Relaxed structures from a DFT study of a Si dangling bond (backed by three Si) near the interface of HfSiO4 on Si(001)

They can include metastable forms and reference structures, such as a clean host or a free molecule. Learned potentials proposed many of the starting structures, and made any amorphous part.

A reaction's end (H5Hf19O88Si123, charge +1), relaxed in HSE06:
235
Lattice="10.8885 0 0 0 10.8885 0 -1.2979 0.0441 32.6726" pbc="T T T"
O 1.198 3.944 0.092
O 3.589 6.829 0.091
O 9.244 1.434 0.159
Si 4.798 5.763 0.414
Si 0.247 5.231 0.467
Si 5.543 10.347 0.497
Si 8.114 2.52 0.63
Si 10.373 0.383 0.685
Si 2.532 7.927 0.726
Si 2.278 2.894 0.755
Si 7.305 8.777 0.992
Si 9.334 4.189 1.742
Si 6.487 1.284 1.787
Si 6.423 6.808 1.828
Si 3.841 4.158 1.913
Si 3.803 9.535 1.877
Si 9.259 9.602 1.929
Si 1.047 1.429 2.064
Si 1.105 6.726 2.073
Si 7.905 5.478 3.118
Si 5.185 2.707 3.172
Si 2.454 0.008 3.257
Si 7.84 0.041 3.296
Si 10.579 2.858 3.301
Si 5.116 8.17 3.291
Si 10.576 8.158 3.26
Si 2.507 5.433 3.396
Si 6.563 4.091 4.52
Si 3.804 1.396 4.59
Si 9.234 1.434 4.614
Si 9.188 6.821 4.59
Si 1.082 9.532 4.596
Si 6.496 9.539 4.638
Si 1.082 4.109 4.697
Si 3.823 6.827 4.709
Si 10.611 0.037 5.932
Si 5.141 0.034 5.97
Si 2.442 2.717 5.993
Si 7.877 2.769 5.966
Si 5.221 5.436 5.956
Si 10.578 5.492 5.973
Si 2.429 8.202 5.999
Si 7.86 8.175 5.979
Si 1.073 1.363 7.345
Si 6.516 1.397 7.309
Si 3.82 4.101 7.305
Si 9.24 4.118 7.341
Si 1.054 6.842 7.328
Si 9.247 9.56 7.29
Si 6.528 6.806 7.358
Si 3.789 9.567 7.352
Si 7.88 0.021 8.645
Si 2.442 5.471 8.642
Si 2.429 0.022 8.721
Si -0.286 2.744 8.689
Si 5.17 2.755 8.67
Si 7.891 5.462 8.722
Si -0.293 8.21 8.668
Si 5.151 8.184 8.696
Si 3.822 1.406 10.03
Si 9.212 1.376 10.025
Si 1.105 4.117 10.018
Si 3.768 6.822 10.041
Si 9.253 6.856 10.043
Si 6.541 9.553 10.033
Si 6.508 4.097 10.065
Si 1.06 9.532 10.058
Si 5.183 0.042 11.374
Si 7.846 2.704 11.413
Si 2.492 2.787 11.379
Si -0.253 5.492 11.361
Si 5.138 5.477 11.399
Si 2.417 8.171 11.425
Si 7.886 8.194 11.415
Si -0.322 10.9 11.372
Si 1.1 1.385 12.62
Si 9.244 4.122 12.648
Si 3.83 9.563 12.705
Si 6.483 1.359 12.836
Si 3.828 4.128 12.817
Si 1.066 6.808 12.813
Si 6.492 6.837 12.754
Si 9.227 9.563 12.791
Si -0.235 2.764 13.911
Si 2.442 0.049 13.986
Si 7.851 5.407 14.025
Si -0.324 8.177 14.146
Si 5.167 8.252 14.124
Si 5.152 2.753 14.226
Si 2.467 5.482 14.189
Si 7.84 10.866 14.197
Si 9.307 1.455 15.271
Si 1.05 4.045 15.397
Si 9.083 6.829 15.412
Si 1.15 9.568 15.372
Si 3.667 1.389 15.487
Si 3.857 6.882 15.528
Si 6.604 4.082 15.555
Si 6.514 9.497 15.671
Si -0.133 0.197 16.567
Si -0.503 5.31 16.561
Si 5.625 5.884 16.688
Si 8.355 2.974 16.775
Si 2.733 8.537 16.8
Si 4.89 10.797 16.811
Si 2.003 2.447 16.858
Si 7.321 7.55 16.869
O 9.358 4.208 17.213
O 0.899 1.271 17.319
O 3.837 9.652 17.502
H 9.987 10.34 17.592
O 0.306 6.187 17.657
O 5.345 0.818 18.1
O 8.201 2.063 18.087
H 5.241 5.521 18.073
O 2.351 2.98 18.343
O 2.067 8.217 18.258
O 7.633 7.544 18.479
Hf 0.58 7.175 19.289
O 3.146 0.657 19.613
Si 4.777 1.011 19.596
O -0.334 0.463 19.819
O 9.908 8.57 19.758
Hf 8.822 1.74 19.943
Hf 3.188 9.429 19.871
Hf 1.515 2.12 19.969
O 9.807 5.898 20.002
O -0.126 3.27 20.144
O 4.147 7.748 20.053
O 5.081 2.461 20.212
O 4.333 5.066 20.241
O 7.493 0.408 20.3
O 1.946 6.271 20.303
Hf 8.24 7.306 20.345
O 1.262 9.234 20.31
O 8.321 3.654 20.445
Si -0.237 9.856 20.483
O 5.19 10.552 20.467
Si 9.71 4.402 20.714
Si 3.514 6.393 20.71
Si 4.239 3.637 20.989
O 2.702 3.188 21.075
O 7.579 8.997 21.26
Si 6.611 10.375 21.431
O 7.046 6.247 21.654
O 1.376 0.966 21.872
O 3.158 9.77 22.042
O -0.627 9.918 22.045
O 9.318 1.668 22.104
O 9.954 4.747 22.287
O 3.623 6.614 22.288
O 9.284 7.373 22.341
O 4.897 3.891 22.483
O 5.724 9.254 22.608
Si 2.651 0.304 22.693
O 6.907 0.569 22.652
O 3.814 1.358 22.926
Si 8.005 1.674 23.116
Si 9.652 6.048 23.211
Hf 7.335 8.011 23.178
Hf -0.2 0.412 23.284
Hf 6.553 5.052 23.303
Hf 4.124 8.204 23.331
O 7.318 3.111 23.359
O 5.729 6.972 23.888
O 8.242 5.907 24.043
O 2.066 7.99 24.015
O 1.827 10.903 24.073
Hf 4.576 2.69 24.176
O 0.031 6.19 24.179
O 8.894 1 24.345
O 7.841 9.128 24.662
Si 1.33 6.818 24.878
O -0.248 10.034 24.937
O 5.689 1.334 25.013
O 5.626 4.396 25.156
O 2.425 5.668 25.223
O 3.921 9.192 25.215
O 3.028 3.127 25.326
Hf 1.693 9.446 25.675
Hf 8.844 10.323 25.779
Si 2.534 4.389 26.205
O 0.955 7.688 26.19
Si 5.909 1.115 26.571
Si 4.507 9.292 26.725
O 7.433 0.663 26.926
O 1.087 4.253 26.944
O -1.058 1.165 26.963
O 5.655 8.216 27.11
O 5.023 10.771 27.061
Hf 5.724 4.436 27.182
O 1.214 10.627 27.202
O 5.655 2.512 27.304
O 3.599 4.615 27.445
O 8.982 9.182 27.403
O 3.193 9.1 27.63
O 7.634 4.727 27.734
Si 0.213 0.759 27.817
O 1.132 1.992 28.414
O 5.185 6.155 28.643
Si 5.802 7.659 28.644
Hf 8.41 1.087 28.673
Hf 0.6 4.074 28.779
O 9.566 3.199 28.878
Si 8.483 8.89 28.895
Si 8.648 4.59 28.98
O 7.389 7.683 29.015
O 3.54 0.823 29.108
O -0.917 5.593 29.074
O -0.582 0.284 29.183
O 7.857 10.256 29.483
Si 2.307 1.677 29.595
O 5.256 3.811 29.561
Hf 3.684 5.03 29.679
O 1.614 5.697 29.651
O 4.946 8.547 29.681
Hf 3.356 9.754 29.678
O 7.183 2.065 29.791
O -1.079 8.494 29.816
O 2.409 3.293 29.892
O 1.619 8.769 29.965
O 7.73 4.543 30.325
Si 6.558 3.392 30.424
Hf 0.168 6.994 30.396
O 1.577 0.655 30.634
Hf 0.19 10.088 30.74
O 3.968 5.399 31.584
H 6.127 8.573 31.607
O 3.903 10.253 31.606
O -0.963 6.103 31.741
H 6.783 8.312 31.939
O 6.128 3.195 31.965
O 0.384 8.417 32.07
O -1.045 10.781 32.061
H 1.674 2.235 32.332
